Relaxed structures: amorphous In32Zn31Sn24Zr13 oxide

A learned potential made each cell by melting and quenching, and DFT then relaxed it at 0 K.

A cell of the glass, with its volume free (In12O58Sn9Zn12Zr5), relaxed in r2SCAN+rVV10:
96
Lattice="10.6987 0 0 0 10.6987 0 0 0 10.6987" pbc="T T T"
O 3.139 3.915 0.347
Zn 8.016 4.584 0.421
O 6.29 5.414 0.393
O 0.987 6.299 0.897
Zr 9.841 7.008 0.918
O 5.818 2.573 1.005
O 4.556 10.398 1.042
O 5.706 8.033 1.139
In 0.033 3.459 1.168
In 3.509 8.598 1.28
O 9.535 9.066 1.396
O 9.398 4.963 1.741
O 7.237 0.497 1.762
O 2.965 1.677 1.854
In 7.397 9.129 1.885
O 7.962 7.033 2.083
Sn 6.029 6.286 2.199
Zr 5.001 1.182 2.297
O 10.283 1.742 2.319
Zn 3.303 3.786 2.354
Zn 1.375 1.512 2.849
O 1.413 4.241 2.818
O 4.22 5.508 2.796
Zn 1.43 6.365 2.802
O 2.709 7.903 3.037
Zn 8.747 0.979 3.149
O 10.301 6.983 3.203
O 6.966 4.847 3.34
Zr 8.858 5.572 3.696
O 4.348 2.695 3.771
O 5.243 10.63 3.836
O 5.747 7.471 3.855
O 8.039 9.833 3.877
Zn 9.458 8.551 4.203
Sn 3.818 6.864 4.338
O 7.254 1.936 4.401
O 1.552 1.914 4.73
In 5.776 3.797 4.767
O 9.746 4.052 4.753
In 1.148 3.994 4.914
O 1.986 6.158 5.026
O 8.256 7.038 4.972
O 9.652 1.041 5.138
O 0.335 9.156 5.103
Sn 6.683 0.059 5.167
Zn 3.52 1.689 5.333
O 4.897 5.595 5.629
O 2.653 10.664 5.746
Zr 6.481 7.292 5.85
Sn 0.677 0.3 5.853
Sn 8.679 2.625 5.853
O 4.336 7.996 5.962
O 7.298 4.06 6.156
In 0.929 7.536 6.301
O 5.002 0.383 6.549
O 6.807 9.194 6.485
O 4.576 3.018 6.565
O 1.796 3.947 6.843
O 7.485 1.119 6.928
Sn 3.689 9.526 6.984
O 10.243 6.322 7.238
In 3.602 4.953 7.263
O 9.349 9.125 7.448
O 0.462 1.072 7.632
O 7.3 6.614 7.595
O 1.899 8.817 7.583
O 9.366 3.37 7.655
Sn 5.543 1.811 7.864
In 7.667 4.651 8.136
Zn 0.59 4.907 8.125
Sn 7.806 10.1 8.218
O 2.186 6.095 8.454
Sn 9.058 7.427 8.48
O 5.122 5.343 8.67
O 4.486 9.005 8.739
O 6.626 3.07 9.037
Zr 10.34 2.131 9.056
O 6.328 0.397 9.213
O 4.005 1.726 9.239
Zn 2.154 7.962 9.337
O 7.453 8.464 9.466
O 9.047 0.433 9.571
In 5.574 7.281 9.681
O 0.636 3.818 9.789
O 8.844 5.843 9.778
O 10.464 8.011 9.836
Zn 4.44 10.566 9.876
In 5.036 3.914 10.273
Zn 2.31 5.535 10.393
O 0.788 1.326 10.584
Zn 2.59 2.001 10.592
O 8.919 2.951 10.622
O 3.634 7.044 10.564
In 7.422 1.535 10.687
O 2.05 9.409 10.685
In 0.056 10.023 10.663

A cell of the glass, with its volume free (In12O60Sn10Zn12Zr5), relaxed in r2SCAN+rVV10:
99
Lattice="10.7496 0 0 0 10.7496 0 0 0 10.7496" pbc="T T T"
O 10.238 8.752 0.028
Sn 2.277 0.871 0.202
Sn 2.364 4.54 0.228
Zr 9.01 6.743 0.209
O 0.28 6.459 0.57
O 2.285 9.468 0.688
O 5.654 10.13 0.784
In 9.615 3.421 0.919
O 4.171 3.93 0.938
O 2.69 6.38 1.177
Zn 6.847 1.192 1.263
O 7.822 8.022 1.31
In 10.117 10.401 1.425
O 0.977 4.032 1.615
O 6.208 5.272 1.792
O 9.2 5.34 1.903
O 2.683 1.594 1.95
O 10.243 1.722 2.039
O 7.859 2.997 2.089
O 4.394 8.167 2.167
O 8.174 10.568 2.18
Zr 4.439 6.163 2.35
In 0.548 5.955 2.635
Zr 2.629 9.057 2.744
Zn 5.251 10.042 2.742
O 5.688 1.355 2.794
Zn 1.124 2.389 2.823
O 0.668 9.725 2.912
In 4.201 2.733 2.96
Zn 8.73 1.481 3.199
Sn 7.658 4.709 3.161
O 3.454 4.622 3.397
O 9.905 7.414 3.495
In 7.897 8.669 3.496
O 3.449 10.398 3.816
O 1.886 7.535 3.897
O 7.458 6.544 4.064
O 4.675 6.675 4.34
O 6.253 9.697 4.345
O 9.118 4.24 4.599
O 0.891 5.21 4.575
Zn 6.158 0.962 4.746
O 1.089 2.017 4.651
Sn 0.17 8.686 4.687
O 9.275 9.797 4.741
O 8.079 1.685 4.891
O 6.361 4.258 4.863
O 4.351 2.022 5.019
Zn 9.461 6.087 4.994
In 2.823 5.841 5.077
Zn 0.201 3.553 5.299
In 2.62 0.82 5.476
Zr 6.125 6.284 5.716
Zn 7.819 3.359 5.874
O 1.358 9.747 5.9
O 7.28 8.01 6.147
In 8.862 0.367 6.308
Zn 4.926 3.298 6.295
O 10.254 7.297 6.277
O 4.227 5.075 6.608
O 6.725 0.506 6.693
In 5.823 9.408 6.776
O 3.837 10.205 6.805
O 2.302 6.931 6.918
O 7.82 5.647 7.033
O 5.03 7.453 7.125
O 2.275 2.062 7.235
O 0.098 4.156 7.205
Sn 2.473 8.921 7.376
O 10.424 1.001 7.645
O 8.148 2.684 7.631
Zn 0.634 6.059 7.608
Sn 8.607 7.54 7.591
O 8.911 9.5 7.677
O 5.319 2.803 8.109
Sn 0.689 2.563 8.345
Sn 3.898 6.257 8.284
Zn 3.731 1.933 8.468
In 8.843 4.437 8.459
In 6.801 1.35 8.654
O 0.985 8.843 8.683
O 9.856 6.41 8.862
O 6.046 9.914 8.925
In 10.149 10.238 9.105
O 3.367 8.094 9.199
O 2.118 5.698 9.301
O 3.423 0.35 9.494
O 7.752 7.696 9.488
O 10.221 3.409 9.719
O 5.045 5.649 9.75
O 2.198 2.781 9.879
Zn 4.435 9.548 10.026
O 8.325 0.212 10.128
O 7.935 4.91 10.335
Zr 1.482 7.837 10.424
O 0.391 0.69 10.509
O 6.482 2.343 10.51
Sn 7.222 9.334 10.543
Sn 6.022 4.251 10.717

A cell of the glass, with its volume free (In14O61Sn9Zn12Zr5), relaxed in r2SCAN+rVV10:
101
Lattice="10.7982 0 0 0 10.7982 0 0 0 10.7982" pbc="T T T"
O 6.868 0.572 0.078
O 9.373 1.586 0.16
O 4.007 2.496 0.16
Zr 10.347 7.856 0.194
O 9.264 5.832 0.419
O 8.41 8.386 0.608
O 6.591 3.303 0.738
O 2.9 4.898 0.819
O 5.962 6.117 0.882
O 0.858 6.573 0.991
Sn 0.104 2.387 1.276
O 3.377 7.471 1.54
O 3.305 10.293 1.539
Zn 2.947 1.424 1.557
In 4.692 4.026 1.571
O 0.705 9.258 1.614
In 7.782 1.659 1.699
O 6.032 8.889 1.686
Zn 10.33 5.377 1.902
Zn 5.105 10.436 2.437
Zn 2.176 5.627 2.513
O 8.767 10.743 2.483
O 1.089 1.292 2.584
O 9.383 2.815 2.659
O 0.877 4.083 2.659
In 5.242 7.05 2.655
Sn 2.418 8.766 2.73
In 8.006 8.865 2.666
O 3.829 2.457 2.924
O 6.267 1.064 3.14
O 4.067 5.317 3.118
O 7.415 6.995 3.139
In 10.637 10.575 3.332
O 1.628 7.137 3.712
O 6.739 4.164 3.76
O 9.649 5.611 3.828
O 4.304 8.912 3.77
Zn 5.523 2.704 4.08
O 9.858 8.643 4.053
O 1.72 10.027 4.182
Zr 10.486 3.7 4.279
Zn 2.652 2.119 4.447
Zr 7.588 5.667 4.615
Zn 7.382 0.72 4.759
O 5.621 6.63 4.81
O 7.004 9.531 4.852
Zn 4.186 5.224 4.995
Sn 0.037 7.027 4.97
O 9.354 0.469 5.128
O 0.858 2.33 5.219
O 4.095 3.313 5.449
Sn 5.39 8.488 5.447
O 0.684 5.15 5.593
Zn 8.87 9.346 5.617
O 3.374 0.829 5.86
O 9.122 3.256 5.863
O 6.488 2.025 5.968
O 8.982 6.973 6.032
Sn 2.251 9.96 6.081
O 1.05 8.221 6.361
Sn 10.242 1.555 6.575
O 7.022 5.162 6.667
O 3.593 5.805 6.684
O 3.901 9.027 6.66
Sn 4.613 2.079 6.956
O 0.714 0.012 7.108
In 1.972 4.59 7.128
O 6.097 7.795 7.191
Sn 7.64 3.295 7.272
O 8.974 9.317 7.523
Zr 8.063 7.502 7.812
In 5.3 5.741 7.903
O 8.649 1.491 8.002
O 0.402 2.622 7.99
O 3.015 2.859 8.046
In 0.224 8.851 8.155
O 5.279 0.722 8.288
O 5.851 3.332 8.288
Zn 1.829 1.288 8.47
In 4.716 9.56 8.562
O 2.712 10.392 8.815
O 8.616 4.156 8.938
O 1.461 5.378 8.993
O 9.802 7.197 8.999
O 6.956 9.161 9.197
O 6.965 6.456 9.277
Zn 9.835 2.648 9.39
O 4.065 5.349 9.472
Zn 10.369 5.294 9.513
In 8.434 10.657 9.631
O 1.486 8.141 9.816
O 4.496 8.045 9.925
O 10.368 9.843 9.918
In 5.705 1.974 9.956
In 2.435 3.641 10.019
Zr 2.87 6.673 10.446
O 1.548 1.468 10.701
O 0.294 3.765 10.672
In 7.497 4.96 10.681
Sn 6.417 7.93 10.72
In 1.749 10.141 10.693

A cell of the glass, with its volume free (In12O60Sn10Zn12Zr5), relaxed in r2SCAN+rVV10:
99
Lattice="10.7811 0 0 0 10.7811 0 0 0 10.7811" pbc="T T T"
O 8.795 0.12 0.068
O 1.898 3.036 0.148
O 5.997 1.946 0.299
O 6.016 9.77 0.41
O 5.707 6.716 0.588
O 0.292 7.568 0.589
O 1.094 10.229 0.6
Zn 7.841 1.686 0.707
Zn 5.886 3.991 0.732
O 9.472 2.632 0.833
O 10.344 5.083 0.805
O 8.509 8.157 0.805
O 3.397 0.87 0.904
Zn 10.473 0.906 1.04
O 3.973 4.333 1.223
O 3.198 8.526 1.278
Sn 5.264 0.447 1.614
Sn 3.916 6.596 1.576
Zn 10.221 9.069 1.573
Sn 2.838 2.754 1.909
Zn 0.792 6.077 1.967
In 7.01 7.395 2.101
In 9.098 4.121 2.233
O 6.993 3.76 2.284
O 1.255 1.384 2.384
Zr 2.269 10.191 2.376
O 7.001 1.071 2.562
O 9.718 10.604 2.75
O 4.571 2.143 2.865
O 2.48 6.19 2.878
O 8.222 5.953 3.092
O 0.992 8.811 3.091
O 4.253 10.217 3.092
O 5.18 7.004 3.166
O 6.934 9.092 3.3
O 1.879 3.616 3.419
Zr 6.199 2.838 3.837
O 10.767 6.19 3.809
Sn 8.026 10.648 3.821
O 9.745 3.044 3.931
In 5.131 8.749 4.346
Sn 0.79 2.1 4.366
O 1.724 0.215 4.53
In 1.664 7.314 4.476
Zn 10.765 9.876 4.547
Zn 2.926 4.417 4.822
Sn 9.138 5.798 4.849
O 4.791 3.907 4.988
O 7.118 1.325 5.127
O 7.359 4.088 5.326
O 8.989 9.758 5.265
O 3.507 8.267 5.585
O 10.289 1.321 5.885
O 1.835 3.001 5.926
O 2.095 5.849 5.918
O 0.856 8.703 5.907
In 8.84 2.762 6.088
O 6.199 9.413 6.074
O 4.148 0.659 6.344
O 9.908 4.643 6.282
O 9.029 7.159 6.258
In 2.517 10.046 6.31
Sn 5.708 4.258 6.753
Sn 6.089 0.508 6.856
Zn 0.973 4.513 6.901
In 8.039 8.836 6.911
Zn 2.917 2.005 7.122
In 3.405 6.873 7.283
O 6.137 2.473 7.513
In 10.759 7.678 7.507
O 3.968 4.847 7.604
O 6.903 5.591 7.597
O 1.61 0.491 7.734
O 7.981 0.158 7.765
In 10.194 0.545 7.898
Zn 8.715 4.93 8.068
O 9.207 3.026 8.277
O 1.834 7.656 8.334
O 9.758 9.288 8.388
O 1.382 4.292 8.736
O 4.772 7.521 8.722
O 10.037 6.182 8.779
O 5.777 10.769 8.831
O 3.493 2.243 8.995
O 7.438 8.011 8.952
Zn 5.404 1.99 9.279
Sn 6.242 6.319 9.417
O 3.021 9.86 9.47
O 0.2 1.356 9.69
O 5.322 4.463 9.719
Zn 4.78 9.241 9.663
Zr 7.59 9.893 9.74
Zr 3.159 4.351 9.762
Zr 2.16 0.819 9.858
In 10.615 3.439 9.938
O 7.872 5.42 10.299
In 2 8.208 10.329
O 2.843 6.193 10.616
Sn 9.427 6.659 10.584

A cell of the glass, with its volume free (In12O58Sn9Zn12Zr5), relaxed in r2SCAN+rVV10:
96
Lattice="10.6707 0 0 0 10.6707 0 0 0 10.6707" pbc="T T T"
O 3.238 10.035 0.115
O 8.262 5.493 0.165
O 8.544 8.669 0.188
O 0.58 9.18 0.231
Sn 1.72 3.074 0.297
In 6.694 4.134 0.378
Zn 1.38 0.202 0.536
O 5.379 7.832 0.523
Zn 2.292 8.331 0.807
O 5.989 0.577 0.894
Sn 10.213 5.214 1.005
O 3.578 2.567 1.134
O 1.44 4.674 1.514
O 1.081 1.674 1.702
In 9.79 9.034 1.86
Zn 7.655 1.234 1.984
O 6.488 2.998 2.114
O 9.335 0.418 2.183
O 4.303 5.2 2.314
O 10.406 6.911 2.338
Sn 4.942 7.091 2.29
In 4.782 1.46 2.532
O 9.11 4.471 2.493
O 6.704 5.979 2.542
O 2.998 7.833 2.52
O 0.831 9.561 3.084
In 2.647 4.145 3.15
O 8.262 8.425 3.242
O 5.344 8.709 3.367
Zr 0.361 0.914 3.46
Sn 5.813 4.409 3.528
In 8.591 6.329 3.477
O 6.574 0.609 3.642
Zn 3.492 9.437 3.722
In 1.326 7.372 3.818
O 3.428 0.618 3.879
O 4.376 3.068 3.988
Zn 9.795 3.585 4.037
O 1.153 2.965 4.126
Sn 6.981 9.383 4.396
O 9.371 1.786 4.506
O 2.227 5.621 4.607
O 7.281 3.842 4.862
O 10.087 5.228 5.037
O 5.318 5.697 5.029
In 7.353 1.721 5.268
O 2.83 8.418 5.313
O 0.911 0.411 5.415
Zn 3.904 1.802 5.462
O 7.948 6.677 5.493
O 0.155 8.045 5.49
O 8.145 10.274 5.846
In 1.262 4.212 5.925
O 5.918 8.804 6.01
In 4.341 7.191 6.178
Zn 9.761 0.921 6.405
O 5.553 1.172 6.394
Sn 6.843 5.178 6.421
Sn 1.376 9.408 6.42
Zr 9.761 6.642 6.486
O 2.948 3.025 6.774
Zn 4.87 10.134 7.069
O 8.219 2.115 7.199
O 0.111 2.816 7.169
O 5.852 3.679 7.347
O 2.898 10.581 7.314
O 0.567 5.565 7.428
Zn 7.446 9.12 7.41
O 5.825 6.426 7.504
In 1.643 1.546 7.728
O 3.399 5.892 7.753
O 0.127 10.558 7.787
O 8.474 5.356 7.857
O 9.241 8.108 7.943
O 4.334 8.512 8.096
O 1.459 8.22 8.161
Zr 6.509 1.809 8.322
Sn 4.078 3.994 8.309
In 9.342 3.504 8.563
O 6.624 10.487 8.694
Sn 1.688 6.219 8.931
O 4.619 2.16 9.039
Zn 2.893 9.37 9.015
O 6.806 7.902 9.149
Zn 10.546 9.177 9.104
Zr 4.934 6.957 9.29
O 2.346 4.249 9.41
Zr 8.534 7.024 9.581
O 7.618 2.809 9.728
O 1.841 1.479 9.76
O 5.207 4.96 9.85
O 10.626 6.468 10.06
O 2.973 7.056 10.203
O 10.443 3.62 10.376
Zn 4.024 1.103 10.491
In 6.593 9.505 10.62

A cell of the glass, with its volume free (In12O58Sn9Zn12Zr5), relaxed in r2SCAN+rVV10:
96
Lattice="10.7038 0 0 0 10.7038 0 0 0 10.7038" pbc="T T T"
In 9.126 2.276 0.199
O 7.672 9.063 0.242
O 10.243 0.286 0.278
O 4.748 9.376 0.4
Zn 3.39 0.188 0.721
O 10.001 8.158 0.661
O 7.65 0.863 0.781
Zr 3.777 5.373 0.847
In 1.342 3.124 0.964
O 7.611 3.711 1.007
O 5.819 6.202 1.175
Zr 1.196 7.635 1.162
Zn 6.238 2.07 1.44
O 3.194 7.203 1.534
Zr 9.112 9.942 1.614
O 4.989 3.802 1.694
O 2.525 1.596 1.913
O 10.282 2.626 1.92
In 4.922 8.135 2.089
O 2.453 4.499 2.209
In 6.654 4.719 2.588
O 0.583 9.59 2.557
Zn 3.831 2.688 2.821
O 3.504 9.808 2.847
O 0.509 6.833 2.982
O 5.363 1.387 3.147
O 8.741 0.347 3.273
O 8.985 8.355 3.256
In 1.852 0.311 3.413
Zn 9.397 6.171 3.366
O 6.148 9.071 3.42
In 9.43 2.331 3.738
O 7.46 3.194 3.831
Zn 3.084 5.24 3.819
O 7.524 5.942 3.992
O 4.367 6.815 3.964
Sn 0.076 8.468 4.178
Sn 4.838 10.43 4.212
O 9.872 4.454 4.337
Zn 7.868 9.703 4.322
O 0.528 1.424 4.5
O 4.081 3.544 4.583
Zn 6.188 7.143 4.731
Zn 6.084 2.253 4.797
O 3.259 0.825 5.115
O 1.892 8.506 5.225
Zn 7.994 4.409 5.338
O 2.322 5.59 5.539
O 6.368 0.295 5.553
O 7.399 8.35 5.674
O 10.319 7.211 5.839
Sn 3.493 7.282 5.821
O 10.319 9.803 5.798
In 0.315 5.035 5.924
O 4.523 9.13 5.881
O 8.971 1.986 6.018
Zr 3.035 2.762 6.103
Sn 0.055 1.061 6.424
O 6.451 3.3 6.458
O 5.234 6.48 6.542
O 1.08 2.923 6.559
Zn 8.469 7.067 6.69
O 8.752 5.171 6.934
Sn 0.78 8.504 7.029
Zr 6.402 9.483 7.067
Zn 3.535 10.48 7.071
Zn 5.302 4.759 7.359
O 4.078 1.596 7.502
Sn 7.678 2.119 7.519
O 1.653 10.349 7.523
O 3.416 4.042 7.661
O 2.55 7.61 7.71
O 0.538 5.656 7.894
O 7.116 0.377 8.24
O 7.675 8.207 8.164
O 10.17 0.984 8.311
O 4.898 9.567 8.445
O 10.486 8.767 8.745
In 9.73 4.643 8.822
In 2.343 5.49 8.788
O 8.211 3.164 9.086
O 5.547 3.854 9.105
Sn 3.942 2.513 9.286
Sn 0.807 10.671 9.463
In 3.671 8.32 9.576
O 4.117 6.306 9.665
Sn 8.858 8.005 9.742
O 8.513 6.038 9.846
O 2.349 1.23 9.9
O 0.029 3.39 10.084
In 6.307 10.484 10.178
O 2.911 3.887 10.329
In 6.797 4.947 10.259
O 1.981 9.254 10.515
O 4.987 1.406 10.626
O 1.459 6.162 10.627
